Relaxed structures from a DFT study of these cases:
- the reaction O-H* + Si(nPr)(OMe)3 → O-Si(nPr)(OMe)2* + MeOH (Si(nPr)(OMe)3 = trimethoxy(propyl)silane) on methylated amorphous SiO2 (a model of SiOCH), with 2.8 Si-CH3 and 1.4 OH per nm²
- trimethoxy(propyl)silane adsorbed on methylated amorphous SiO2 (a model of SiOCH), with 2.8 Si-CH3 and 1.4 OH per nm²

They can include metastable forms and reference structures, such as a clean host or a free molecule. Learned potentials proposed many of the starting structures, and made any amorphous part.

A slab (C10H36O59Si30), relaxed in r2SCAN+rVV10 with the first 34 atoms held:
135
Lattice="12.0481 0 0 -0.1842 12.0409 0 0 0 35" pbc="T T F"
H 6.495 8.504 6
H 1.397 2.37 6.221
H 5.891 4.253 6.189
H 11.44 11.547 6.236
O 0.269 11.59 6.618
O 0.771 2.226 6.933
O 8.161 3.645 7.092
H 10.634 4.226 7.212
Si 6.606 3.958 7.436
Si 6.571 8.685 7.449
Si 0.771 0.764 7.654
O 7.192 10.182 7.744
H 2.94 4.14 7.884
Si 9.444 3.98 8.027
O 5.941 2.668 8.148
O 7.549 7.546 8.092
O 5.076 8.57 8.086
O 2.237 0.405 8.21
O 6.488 5.182 8.481
O 9.145 0.083 8.704
O 11.695 0.874 8.784
O 9.067 5.368 8.81
O 3.884 10.753 8.875
O 9.703 2.679 8.951
Si 7.654 6.183 8.968
Si 7.948 10.878 9
Si 3.326 0.06 9.346
Si 10.2 1.178 9.301
Si 4.285 9.267 9.312
O 8.806 9.659 9.647
O 2.968 8.441 9.835
O 6.863 11.426 10.101
O 5.329 9.28 10.562
O 2.308 11.819 10.685
Si 3.011 4.293 9.33
O 3.006 5.888 9.471
O 4.474 1.163 9.663
Si 5.365 2.516 9.668
O 4.379 3.744 9.991
O 1.797 3.582 10.142
O 7.308 6.463 10.517
Si 2.848 7.023 10.578
O 6.539 2.641 10.8
O 10.322 1.081 10.903
Si 9.201 9.486 11.215
O 1.403 6.796 11.282
O 11.728 3.244 11.547
O 10.678 10.028 11.494
O 4.134 7.032 11.581
Si 1.298 3.302 11.66
O 9.018 7.972 11.721
Si 7.091 11.475 11.714
Si 10.467 2.318 11.938
O 9.046 3.155 11.878
Si 4.971 8.399 11.918
O 7.928 0.858 12.047
Si 7.577 2.423 12.029
Si 7.676 7.093 11.952
Si 2.004 0.286 12.134
O 8.174 10.359 12.099
O 1.972 1.922 12.219
O 0.313 11.828 12.335
O 6.41 7.964 12.518
O 1.689 4.57 12.623
Si 1.158 6.115 12.739
O 5.862 11.287 12.747
Si 11.437 10.601 12.8
O 3.989 9.248 12.875
O 8.007 5.967 13.037
O 11.701 6.113 13.349
O 0.281 9.349 13.298
O 2.73 11.602 13.261
O 10.759 1.799 13.424
O 7.052 2.774 13.524
H 9.223 3.893 13.725
O 1.936 7.155 13.732
O 10.419 11.23 13.911
Si 3.355 10.271 13.964
Si 1.145 8.462 14.345
Si 5.952 11.276 14.411
Si 10.297 0.691 14.519
O 9.176 4.275 14.613
Si 8.514 5.771 14.573
H 4.457 3.483 14.717
H 8.261 10.388 14.714
O 8.73 0.992 14.773
H 2.852 4.183 14.809
H 7.019 9.143 14.754
O 6.183 0.764 14.932
Si 7.365 1.878 14.891
Si 11.314 6.458 14.931
O 2.281 9.469 14.885
O 9.728 6.8 14.959
O 4.523 10.734 14.952
C 7.258 10.162 15.064
H 3.294 1.227 15.304
C 3.737 3.942 15.4
H 6.247 5.491 15.442
O 0.078 7.827 15.384
H 1.746 2.011 15.526
H 11.451 4.134 15.743
C 7.128 6.06 15.739
H 6.865 7.12 15.727
H 4.158 4.881 15.767
O 11.061 0.904 15.909
C 2.671 1.733 16.05
H 0.895 5.046 16.063
C 11.851 5.1 16.052
H 11.835 0.352 16.163
H 7.246 10.199 16.157
C 7.287 2.785 16.483
C 3.381 3 16.543
H 6.428 3.454 16.531
H 8.193 3.352 16.677
H 7.389 5.795 16.764
O 0.899 11.57 16.791
H 11.682 9.969 16.991
H 4.288 2.727 17.093
H 11.524 5.299 17.075
H 5.299 0.357 17.349
H 7.169 2.036 17.27
H 2.746 3.522 17.266
Si 2.257 0.526 17.39
H 1.306 9.671 17.517
C 0.492 10.396 17.508
H 0.622 2.871 17.937
O 3.278 11.591 17.865
C 4.581 12.017 18.224
H 0.215 10.648 18.535
H 11.705 1.53 18.571
H 5.121 11.156 18.618
O 1.716 1.278 18.739
C 0.567 2.116 18.728
H 4.732 0.751 18.996
H 0.506 2.62 19.692

A slab (C10H36O59Si30), relaxed in r2SCAN+rVV10 with the first 34 atoms held:
135
Lattice="12.0481 0 0 -0.1842 12.0409 0 0 0 35" pbc="T T F"
H 6.495 8.504 6
H 1.397 2.37 6.221
H 5.891 4.253 6.189
H 11.44 11.547 6.236
O 0.269 11.59 6.618
O 0.771 2.226 6.933
O 8.161 3.645 7.092
H 10.634 4.226 7.212
Si 6.606 3.958 7.436
Si 6.571 8.685 7.449
Si 0.771 0.764 7.654
O 7.192 10.182 7.744
H 2.94 4.14 7.884
Si 9.444 3.98 8.027
O 5.941 2.668 8.148
O 7.549 7.546 8.092
O 5.076 8.57 8.086
O 2.237 0.405 8.21
O 6.488 5.182 8.481
O 9.145 0.083 8.704
O 11.695 0.874 8.784
O 9.067 5.368 8.81
O 3.884 10.753 8.875
O 9.703 2.679 8.951
Si 7.654 6.183 8.968
Si 7.948 10.878 9
Si 3.326 0.06 9.346
Si 10.2 1.178 9.301
Si 4.285 9.267 9.312
O 8.806 9.659 9.647
O 2.968 8.441 9.835
O 6.863 11.426 10.101
O 5.329 9.28 10.562
O 2.308 11.819 10.685
Si 3.011 4.293 9.33
O 3.003 5.888 9.47
O 4.474 1.164 9.663
Si 5.365 2.517 9.668
O 4.38 3.745 9.99
O 1.799 3.58 10.141
O 7.308 6.462 10.517
Si 2.847 7.023 10.578
O 6.539 2.641 10.8
O 10.322 1.082 10.903
Si 9.2 9.487 11.216
O 1.401 6.796 11.281
O 11.727 3.246 11.545
O 10.677 10.029 11.496
O 4.133 7.031 11.581
Si 1.298 3.302 11.659
O 9.017 7.973 11.72
Si 7.09 11.475 11.714
Si 10.467 2.32 11.937
O 9.045 3.155 11.879
Si 4.971 8.397 11.917
O 7.927 0.858 12.048
Si 7.576 2.423 12.03
Si 7.677 7.092 11.952
Si 2.004 0.286 12.134
O 8.173 10.358 12.099
O 1.971 1.921 12.219
O 0.314 11.826 12.337
O 6.41 7.961 12.517
O 1.688 4.57 12.622
Si 1.157 6.115 12.739
O 5.86 11.286 12.745
Si 11.434 10.602 12.802
O 3.989 9.247 12.874
O 8.01 5.966 13.036
O 11.7 6.111 13.348
O 0.275 9.349 13.303
O 2.731 11.6 13.261
O 10.762 1.802 13.423
O 7.049 2.775 13.524
H 9.22 3.889 13.728
O 1.934 7.154 13.732
O 10.417 11.234 13.913
Si 3.354 10.269 13.963
Si 1.143 8.461 14.347
Si 5.952 11.274 14.409
Si 10.298 0.697 14.52
O 9.172 4.271 14.615
Si 8.512 5.767 14.574
H 7.04 9.145 14.721
H 8.265 10.407 14.732
O 8.732 1.001 14.771
H 4.466 3.475 14.75
H 2.852 4.159 14.81
O 6.185 0.761 14.93
Si 7.363 1.88 14.891
Si 11.315 6.454 14.932
O 2.28 9.469 14.884
O 9.728 6.794 14.962
O 4.523 10.731 14.952
C 7.259 10.16 15.059
H 3.341 1.206 15.333
C 3.729 3.93 15.418
H 6.247 5.477 15.435
O 0.078 7.822 15.386
H 1.775 1.965 15.503
H 11.477 4.122 15.715
C 7.119 6.058 15.732
H 6.845 7.115 15.703
H 4.134 4.875 15.788
O 11.061 0.911 15.909
C 11.853 5.09 16.046
C 2.688 1.706 16.057
H 0.897 5.057 16.08
H 11.834 0.357 16.165
H 7.226 10.172 16.151
C 7.28 2.783 16.487
H 6.42 3.451 16.536
C 3.362 2.99 16.558
H 8.185 3.348 16.688
H 7.376 5.809 16.762
O 0.881 11.562 16.783
H 11.614 10.004 16.994
H 4.259 2.737 17.134
H 11.499 5.266 17.066
H 5.233 0.375 17.275
H 7.16 2.029 17.27
H 2.7 3.505 17.261
Si 2.25 0.5 17.392
H 1.235 9.646 17.491
C 0.447 10.398 17.499
H 0.579 2.809 17.908
O 3.258 11.551 17.868
C 4.589 11.947 18.149
H 5.159 11.054 18.407
H 0.195 10.652 18.532
H 11.688 1.483 18.608
O 1.705 1.252 18.738
C 0.548 2.08 18.725
H 4.808 0.601 18.995
H 0.506 2.616 19.673

A slab (C10H36O59Si30), relaxed in r2SCAN+rVV10 with the first 34 atoms held:
135
Lattice="12.0481 0 0 -0.1842 12.0409 0 0 0 35" pbc="T T F"
H 6.495 8.504 6
H 1.397 2.37 6.221
H 5.891 4.253 6.189
H 11.44 11.547 6.236
O 0.269 11.59 6.618
O 0.771 2.226 6.933
O 8.161 3.645 7.092
H 10.634 4.226 7.212
Si 6.606 3.958 7.436
Si 6.571 8.685 7.449
Si 0.771 0.764 7.654
O 7.192 10.182 7.744
H 2.94 4.14 7.884
Si 9.444 3.98 8.027
O 5.941 2.668 8.148
O 7.549 7.546 8.092
O 5.076 8.57 8.086
O 2.237 0.405 8.21
O 6.488 5.182 8.481
O 9.145 0.083 8.704
O 11.695 0.874 8.784
O 9.067 5.368 8.81
O 3.884 10.753 8.875
O 9.703 2.679 8.951
Si 7.654 6.183 8.968
Si 7.948 10.878 9
Si 3.326 0.06 9.346
Si 10.2 1.178 9.301
Si 4.285 9.267 9.312
O 8.806 9.659 9.647
O 2.968 8.441 9.835
O 6.863 11.426 10.101
O 5.329 9.28 10.562
O 2.308 11.819 10.685
Si 3.014 4.293 9.329
O 3.014 5.889 9.464
O 4.474 1.163 9.663
Si 5.368 2.515 9.67
O 4.381 3.743 9.992
O 1.8 3.586 10.144
O 7.305 6.465 10.516
Si 2.848 7.02 10.574
O 6.54 2.637 10.805
O 10.328 1.087 10.904
Si 9.197 9.482 11.216
O 1.4 6.784 11.271
O 10.674 10.03 11.49
O 11.733 3.251 11.557
O 4.131 7.03 11.581
Si 1.304 3.307 11.663
O 9.012 7.969 11.723
Si 7.091 11.474 11.715
Si 10.469 2.325 11.939
O 9.046 3.156 11.88
Si 4.966 8.399 11.915
O 7.933 0.855 12.048
Si 7.578 2.42 12.037
Si 7.666 7.093 11.955
Si 2.009 0.29 12.133
O 8.173 10.357 12.098
O 1.974 1.924 12.22
O 0.32 11.827 12.341
O 6.404 7.971 12.518
O 1.707 4.571 12.627
Si 1.165 6.115 12.737
O 5.862 11.285 12.748
Si 11.435 10.602 12.793
O 3.976 9.251 12.861
O 7.97 5.967 13.047
O 0.274 9.351 13.295
O 2.74 11.614 13.263
O 10.762 1.799 13.426
O 11.718 6.102 13.359
O 7.056 2.768 13.531
H 9.218 3.919 13.728
O 1.944 7.175 13.708
O 10.424 11.237 13.91
Si 3.359 10.274 13.955
Si 1.144 8.466 14.34
Si 5.959 11.272 14.415
Si 10.283 0.693 14.511
O 9.177 4.301 14.614
Si 8.511 5.795 14.577
H 4.235 5.622 14.683
H 8.267 10.372 14.69
O 8.728 0.991 14.784
H 7.017 9.137 14.775
O 6.183 0.756 14.938
Si 7.356 1.879 14.907
Si 11.303 6.469 14.932
O 9.725 6.847 14.896
O 2.275 9.484 14.876
O 4.532 10.711 14.949
H 2.797 4.649 15.029
C 7.269 10.16 15.061
O 0.091 7.825 15.383
C 3.563 5.289 15.476
H 3.071 1.933 15.569
H 1.412 11.999 15.627
H 11.508 4.134 15.666
H 6.315 5.471 15.663
C 7.197 6.089 15.817
H 6.894 7.138 15.788
O 11.037 0.9 15.924
H 3.085 6.16 15.927
H 11.909 0.52 16.056
C 11.741 5.111 16.09
H 7.278 10.218 16.153
O 4.325 4.574 16.441
H 0.75 5.152 16.359
C 2.102 0.278 16.544
C 2.515 1.743 16.493
H 1.622 2.379 16.451
C 7.288 2.783 16.495
H 6.436 3.461 16.534
H 2.791 11.673 16.647
H 8.201 3.338 16.694
H 7.576 5.885 16.82
H 11.169 5.213 17.016
H 7.154 2.037 17.282
H 1.452 0.079 17.402
H 4.336 1.578 17.647
C 3.387 2.123 17.695
Si 3.737 3.933 17.822
O 2.381 4.802 18.132
H 5.757 5.921 18.497
H 2.905 1.797 18.626
H 0.853 3.608 18.879
O 4.855 4.112 18.995
C 1.472 4.464 19.168
H 0.82 5.32 19.342
C 5.36 5.389 19.366
H 4.58 6.002 19.826
H 1.993 4.226 20.101
H 6.164 5.238 20.087

A slab (C10H36O59Si30), relaxed in r2SCAN+rVV10 with the first 34 atoms held:
135
Lattice="12.0481 0 0 -0.1842 12.0409 0 0 0 35" pbc="T T F"
H 6.495 8.504 6
H 1.397 2.37 6.221
H 5.891 4.253 6.189
H 11.44 11.547 6.236
O 0.269 11.59 6.618
O 0.771 2.226 6.933
O 8.161 3.645 7.092
H 10.634 4.226 7.212
Si 6.606 3.958 7.436
Si 6.571 8.685 7.449
Si 0.771 0.764 7.654
O 7.192 10.182 7.744
H 2.94 4.14 7.884
Si 9.444 3.98 8.027
O 5.941 2.668 8.148
O 7.549 7.546 8.092
O 5.076 8.57 8.086
O 2.237 0.405 8.21
O 6.488 5.182 8.481
O 9.145 0.083 8.704
O 11.695 0.874 8.784
O 9.067 5.368 8.81
O 3.884 10.753 8.875
O 9.703 2.679 8.951
Si 7.654 6.183 8.968
Si 7.948 10.878 9
Si 3.326 0.06 9.346
Si 10.2 1.178 9.301
Si 4.285 9.267 9.312
O 8.806 9.659 9.647
O 2.968 8.441 9.835
O 6.863 11.426 10.101
O 5.329 9.28 10.562
O 2.308 11.819 10.685
Si 3.012 4.298 9.33
O 3.012 5.893 9.467
O 4.474 1.163 9.663
Si 5.365 2.516 9.669
O 4.378 3.743 9.991
O 1.795 3.599 10.146
O 7.309 6.465 10.517
Si 2.85 7.023 10.579
O 6.539 2.64 10.8
O 10.325 1.086 10.904
Si 9.2 9.489 11.217
O 1.408 6.786 11.288
O 10.672 10.042 11.502
O 11.729 3.251 11.552
O 4.135 7.032 11.582
Si 1.3 3.311 11.663
O 9.021 7.974 11.72
Si 7.09 11.475 11.714
Si 10.468 2.323 11.94
O 9.044 3.155 11.882
Si 4.972 8.399 11.917
O 7.93 0.856 12.045
Si 7.575 2.42 12.032
Si 7.678 7.094 11.952
Si 2.005 0.29 12.131
O 8.169 10.356 12.1
O 1.977 1.926 12.207
O 0.316 11.834 12.342
O 6.411 7.965 12.517
O 1.698 4.567 12.641
O 5.861 11.287 12.749
Si 1.163 6.113 12.752
Si 11.433 10.612 12.808
O 3.985 9.248 12.87
O 8.009 5.969 13.035
O 0.273 9.354 13.3
O 2.738 11.611 13.257
O 10.764 1.803 13.425
O 11.708 6.111 13.364
O 7.043 2.765 13.524
H 9.22 3.894 13.721
O 1.938 7.165 13.735
O 10.429 11.245 13.929
Si 3.354 10.275 13.955
Si 1.139 8.467 14.346
Si 5.957 11.27 14.414
Si 10.297 0.709 14.532
O 9.173 4.274 14.609
Si 8.511 5.769 14.574
H 7.032 9.136 14.735
H 8.266 10.389 14.72
O 8.728 0.997 14.777
O 6.184 0.752 14.944
H 1.686 1.921 14.87
Si 7.357 1.877 14.897
Si 11.314 6.458 14.946
O 2.274 9.484 14.88
O 4.524 10.723 14.95
O 9.725 6.797 14.964
H 3.429 1.62 15.092
H 2.801 3.282 15.076
C 7.262 10.152 15.06
C 2.59 2.258 15.386
H 6.235 5.482 15.435
O 0.077 7.834 15.39
C 7.115 6.054 15.732
H 6.849 7.113 15.715
H 11.419 4.145 15.793
O 11.034 0.943 15.931
H 0.884 5.023 16.081
C 11.842 5.108 16.077
H 11.917 0.576 16.16
H 7.243 10.174 16.153
C 7.263 2.789 16.482
H 6.351 3.381 16.555
H 8.125 3.427 16.65
O 2.391 2.25 16.794
H 7.372 5.795 16.759
H 11.888 10.295 16.752
O 1.056 11.947 16.831
H 11.533 5.333 17.101
H 4.063 11.727 17.147
H 7.23 2.034 17.271
H 1.474 9.98 17.364
C 0.644 10.687 17.376
Si 2.243 0.909 17.703
C 3.824 0.045 18.092
H 6.414 11.889 18.101
H 5.041 1.818 18.263
H 0.275 10.809 18.398
H 11.583 1.641 18.599
H 0.524 3.111 18.701
H 3.416 11.186 18.679
C 4.854 0.903 18.834
C 6.166 0.162 19.056
O 1.538 1.341 19.104
C 0.35 2.127 19.143
H 6.903 0.782 19.571
H 5.824 11.303 19.655
H 4.442 1.224 19.795
H 0.063 2.246 20.187

A slab (C10H36O59Si30), relaxed in r2SCAN+rVV10 with the first 34 atoms held:
135
Lattice="12.0481 0 0 -0.1842 12.0409 0 0 0 35" pbc="T T F"
H 6.495 8.504 6
H 1.397 2.37 6.221
H 5.891 4.253 6.189
H 11.44 11.547 6.236
O 0.269 11.59 6.618
O 0.771 2.226 6.933
O 8.161 3.645 7.092
H 10.634 4.226 7.212
Si 6.606 3.958 7.436
Si 6.571 8.685 7.449
Si 0.771 0.764 7.654
O 7.192 10.182 7.744
H 2.94 4.14 7.884
Si 9.444 3.98 8.027
O 5.941 2.668 8.148
O 7.549 7.546 8.092
O 5.076 8.57 8.086
O 2.237 0.405 8.21
O 6.488 5.182 8.481
O 9.145 0.083 8.704
O 11.695 0.874 8.784
O 9.067 5.368 8.81
O 3.884 10.753 8.875
O 9.703 2.679 8.951
Si 7.654 6.183 8.968
Si 7.948 10.878 9
Si 3.326 0.06 9.346
Si 10.2 1.178 9.301
Si 4.285 9.267 9.312
O 8.806 9.659 9.647
O 2.968 8.441 9.835
O 6.863 11.426 10.101
O 5.329 9.28 10.562
O 2.308 11.819 10.685
Si 3.017 4.3 9.33
O 3.014 5.895 9.469
O 4.473 1.164 9.664
Si 5.369 2.515 9.672
O 4.384 3.745 9.99
O 1.802 3.603 10.15
O 7.303 6.469 10.512
Si 2.85 7.024 10.583
O 6.536 2.631 10.815
O 10.329 1.088 10.903
Si 9.199 9.484 11.214
O 1.41 6.785 11.297
O 11.732 3.262 11.547
O 10.674 10.039 11.482
O 4.136 7.033 11.586
Si 1.303 3.318 11.666
O 9.021 7.969 11.717
Si 7.091 11.471 11.716
Si 10.472 2.331 11.93
O 9.046 3.154 11.873
Si 7.677 7.09 11.949
Si 4.974 8.4 11.919
Si 7.581 2.416 12.043
Si 2.006 0.295 12.128
O 7.935 0.85 12.057
O 8.171 10.351 12.098
O 1.971 1.928 12.207
O 0.319 11.833 12.342
O 6.413 7.964 12.518
O 1.7 4.57 12.649
Si 1.166 6.117 12.763
Si 11.433 10.606 12.788
O 5.863 11.28 12.751
O 3.988 9.244 12.879
O 8.003 5.95 13.018
O 2.745 11.613 13.245
O 0.269 9.347 13.28
O 10.771 1.809 13.417
O 11.715 6.108 13.383
O 7.08 2.76 13.547
H 9.249 3.9 13.728
O 1.939 7.177 13.743
O 10.419 11.242 13.898
Si 3.355 10.283 13.954
Si 1.129 8.479 14.346
Si 5.959 11.262 14.419
Si 10.316 0.702 14.509
O 9.207 4.292 14.61
Si 8.512 5.773 14.559
H 7.03 9.12 14.723
H 8.263 10.375 14.739
O 8.765 0.989 14.822
O 6.214 0.745 14.942
Si 7.385 1.867 14.92
O 9.704 6.837 14.919
O 2.255 9.511 14.874
H 1.692 2.121 14.97
Si 11.289 6.482 14.954
O 4.52 10.731 14.954
H 3.328 1.478 15.072
C 7.254 10.133 15.063
H 6.253 5.416 15.42
O 0.065 7.852 15.388
H 3.978 7.223 15.492
H 2.697 4.462 15.628
C 2.429 1.687 15.654
H 11.601 4.156 15.693
C 7.111 6.025 15.71
H 6.794 7.069 15.682
H 4.279 3.732 15.756
H 0.033 0.883 15.882
O 11.121 0.91 15.894
H 2.062 0.719 16.018
C 11.74 5.144 16.132
H 7.222 10.142 16.155
C 3.369 3.951 16.328
C 7.305 2.762 16.517
H 0.721 5.252 16.478
H 6.411 3.375 16.621
C 3.867 7.472 16.552
H 8.186 3.375 16.689
H 7.36 5.792 16.745
H 4.338 8.438 16.738
C 2.732 2.636 16.804
H 2.799 7.559 16.78
H 11.105 5.198 17.02
H 7.259 1.993 17.293
H 1.817 2.859 17.36
O 4.493 6.492 17.367
H 3.41 2.145 17.509
Si 3.781 5.069 17.744
O 2.346 5.357 18.479
O 4.847 4.307 18.712
H 6.825 4.297 19.245
H 6.09 5.915 19.167
C 5.919 4.873 19.447
H 2.771 7.098 19.546
C 2.238 6.148 19.652
H 1.183 6.357 19.828
H 5.703 4.819 20.516
H 2.639 5.612 20.518

A slab (C10H36O59Si30), relaxed in r2SCAN+rVV10 with the first 34 atoms held:
135
Lattice="12.0481 0 0 -0.1842 12.0409 0 0 0 35" pbc="T T F"
H 6.495 8.504 6
H 1.397 2.37 6.221
H 5.891 4.253 6.189
H 11.44 11.547 6.236
O 0.269 11.59 6.618
O 0.771 2.226 6.933
O 8.161 3.645 7.092
H 10.634 4.226 7.212
Si 6.606 3.958 7.436
Si 6.571 8.685 7.449
Si 0.771 0.764 7.654
O 7.192 10.182 7.744
H 2.94 4.14 7.884
Si 9.444 3.98 8.027
O 5.941 2.668 8.148
O 7.549 7.546 8.092
O 5.076 8.57 8.086
O 2.237 0.405 8.21
O 6.488 5.182 8.481
O 9.145 0.083 8.704
O 11.695 0.874 8.784
O 9.067 5.368 8.81
O 3.884 10.753 8.875
O 9.703 2.679 8.951
Si 7.654 6.183 8.968
Si 7.948 10.878 9
Si 3.326 0.06 9.346
Si 10.2 1.178 9.301
Si 4.285 9.267 9.312
O 8.806 9.659 9.647
O 2.968 8.441 9.835
O 6.863 11.426 10.101
O 5.329 9.28 10.562
O 2.308 11.819 10.685
Si 3.013 4.299 9.329
O 3.008 5.893 9.472
O 4.473 1.164 9.662
Si 5.366 2.515 9.67
O 4.378 3.744 9.99
O 1.792 3.599 10.137
O 7.306 6.465 10.515
Si 2.844 7.025 10.582
O 6.536 2.633 10.807
O 10.321 1.085 10.904
Si 9.2 9.487 11.216
O 1.399 6.799 11.29
O 11.725 3.253 11.542
O 10.674 10.04 11.497
O 4.129 7.035 11.587
Si 1.294 3.316 11.653
O 9.019 7.972 11.719
Si 7.088 11.47 11.714
Si 10.465 2.325 11.936
O 9.04 3.151 11.879
Si 4.968 8.402 11.918
Si 7.574 2.416 12.038
Si 7.676 7.092 11.951
Si 2.005 0.296 12.129
O 7.925 0.85 12.06
O 8.169 10.353 12.099
O 1.976 1.933 12.198
O 0.314 11.84 12.337
O 6.407 7.962 12.516
O 1.687 4.576 12.629
O 5.855 11.272 12.74
Si 1.153 6.121 12.752
Si 11.433 10.616 12.8
O 3.979 9.253 12.87
O 8.006 5.963 13.031
O 0.278 9.362 13.292
O 2.736 11.621 13.26
O 10.767 1.811 13.423
O 11.699 6.118 13.369
O 7.055 2.765 13.535
O 1.931 7.169 13.738
H 9.219 3.888 13.754
O 10.425 11.251 13.917
Si 3.352 10.282 13.957
Si 1.135 8.475 14.346
Si 5.962 11.249 14.405
Si 10.316 0.714 14.533
O 9.16 4.281 14.635
Si 8.499 5.776 14.575
H 7.092 9.127 14.609
O 8.757 1.02 14.814
H 1.272 2.398 14.78
H 8.277 10.416 14.751
O 6.213 0.731 14.926
H 2.931 1.767 14.922
Si 7.367 1.873 14.906
Si 11.299 6.474 14.949
O 2.271 9.489 14.882
H 2.637 3.516 14.967
O 9.71 6.812 14.955
C 7.269 10.12 15.026
O 4.526 10.722 14.952
C 2.241 2.545 15.267
H 6.233 5.453 15.432
O 0.063 7.852 15.386
C 7.089 6.065 15.716
H 6.79 7.113 15.657
H 11.414 4.165 15.817
O 11.089 0.927 15.918
H 11.998 0.605 16.098
H 0.859 5.064 16.133
C 11.817 5.137 16.098
H 7.203 10.051 16.114
C 7.208 2.774 16.494
H 6.274 3.336 16.54
O 2.079 2.529 16.679
H 8.041 3.441 16.694
O 1.403 0.013 16.775
H 4.548 0.882 16.833
H 7.344 5.851 16.754
H -0.003 10.405 16.857
H 11.48 5.368 17.111
H 7.168 2.015 17.28
H 1.664 10.115 17.386
C 0.839 10.825 17.41
Si 2.271 1.186 17.578
H 3.897 10.647 17.638
H 6.274 11.472 17.722
C 4.05 0.754 17.801
H 0.535 11.002 18.445
C 4.207 11.409 18.358
H 11.622 1.432 18.548
H 4.468 1.531 18.456
C 5.7 11.264 18.629
H 0.265 3.027 18.901
O 1.609 1.452 19.039
H 5.957 10.259 18.97
C 0.288 1.97 19.179
H 3.648 11.222 19.281
H 6.028 11.974 19.392
H -0.005 1.864 20.223

A slab (C4H20O56Si29), relaxed in r2SCAN+rVV10 with the first 34 atoms held:
109
Lattice="12.0481 0 0 -0.1842 12.0409 0 0 0 35" pbc="T T F"
H 6.495 8.504 6
H 1.397 2.37 6.221
H 5.891 4.253 6.189
H 11.44 11.547 6.236
O 0.269 11.59 6.618
O 0.771 2.226 6.933
O 8.161 3.645 7.092
H 10.634 4.226 7.212
Si 6.606 3.958 7.436
Si 6.571 8.685 7.449
Si 0.771 0.764 7.654
O 7.192 10.182 7.744
H 2.94 4.14 7.884
Si 9.444 3.98 8.027
O 5.941 2.668 8.148
O 7.549 7.546 8.092
O 5.076 8.57 8.086
O 2.237 0.405 8.21
O 6.488 5.182 8.481
O 9.145 0.083 8.704
O 11.695 0.874 8.784
O 9.067 5.368 8.81
O 3.884 10.753 8.875
O 9.703 2.679 8.951
Si 7.654 6.183 8.968
Si 7.948 10.878 9
Si 3.326 0.06 9.346
Si 10.2 1.178 9.301
Si 4.285 9.267 9.312
O 8.806 9.659 9.647
O 2.968 8.441 9.835
O 6.863 11.426 10.101
O 5.329 9.28 10.562
O 2.308 11.819 10.685
Si 3.013 4.297 9.331
O 3.008 5.892 9.47
O 4.473 1.164 9.663
Si 5.367 2.515 9.67
O 4.382 3.745 9.99
O 1.8 3.596 10.151
O 7.306 6.465 10.516
Si 2.849 7.024 10.582
O 6.538 2.63 10.808
O 10.324 1.085 10.903
Si 9.202 9.482 11.212
O 1.409 6.795 11.294
O 10.682 10.027 11.474
O 11.728 3.254 11.551
O 4.137 7.032 11.582
Si 1.299 3.314 11.668
O 9.018 7.969 11.72
Si 7.092 11.467 11.715
Si 10.468 2.325 11.934
O 9.044 3.151 11.878
Si 4.968 8.402 11.918
Si 7.577 2.414 12.038
Si 7.673 7.093 11.952
Si 2.008 0.295 12.131
O 7.93 0.848 12.061
O 8.181 10.356 12.097
O 1.97 1.928 12.215
O 0.317 11.831 12.333
O 6.409 7.968 12.517
O 1.689 4.574 12.643
O 5.864 11.263 12.744
Si 1.161 6.12 12.756
Si 11.441 10.598 12.777
O 3.973 9.249 12.867
O 7.999 5.964 13.034
O 0.285 9.349 13.275
O 2.735 11.618 13.264
O 10.764 1.799 13.42
O 11.701 6.126 13.358
O 7.067 2.761 13.537
H 9.213 3.893 13.738
O 1.936 7.167 13.746
O 10.423 11.226 13.894
Si 3.354 10.28 13.957
Si 1.137 8.475 14.345
Si 5.963 11.248 14.411
Si 10.31 0.684 14.504
O 9.167 4.279 14.623
Si 8.5 5.772 14.575
H 7.049 9.115 14.717
H 8.273 10.376 14.718
O 8.768 1.01 14.824
O 6.219 0.731 14.926
Si 7.373 1.867 14.908
Si 11.3 6.481 14.938
O 2.259 9.505 14.882
O 4.529 10.713 14.949
O 9.71 6.809 14.952
C 7.269 10.13 15.052
H 6.226 5.479 15.432
O 0.057 7.859 15.378
H 11.455 4.163 15.747
C 7.102 6.056 15.73
H 6.829 7.113 15.711
O 11.132 0.865 15.886
H 11.912 0.329 16.03
H 0.878 5.091 16.098
C 11.834 5.132 16.066
H 7.245 10.145 16.144
C 7.245 2.771 16.496
H 6.358 3.403 16.533
H 8.124 3.374 16.707
H 7.357 5.799 16.759
H 11.485 5.321 17.084
H 7.143 2.015 17.278
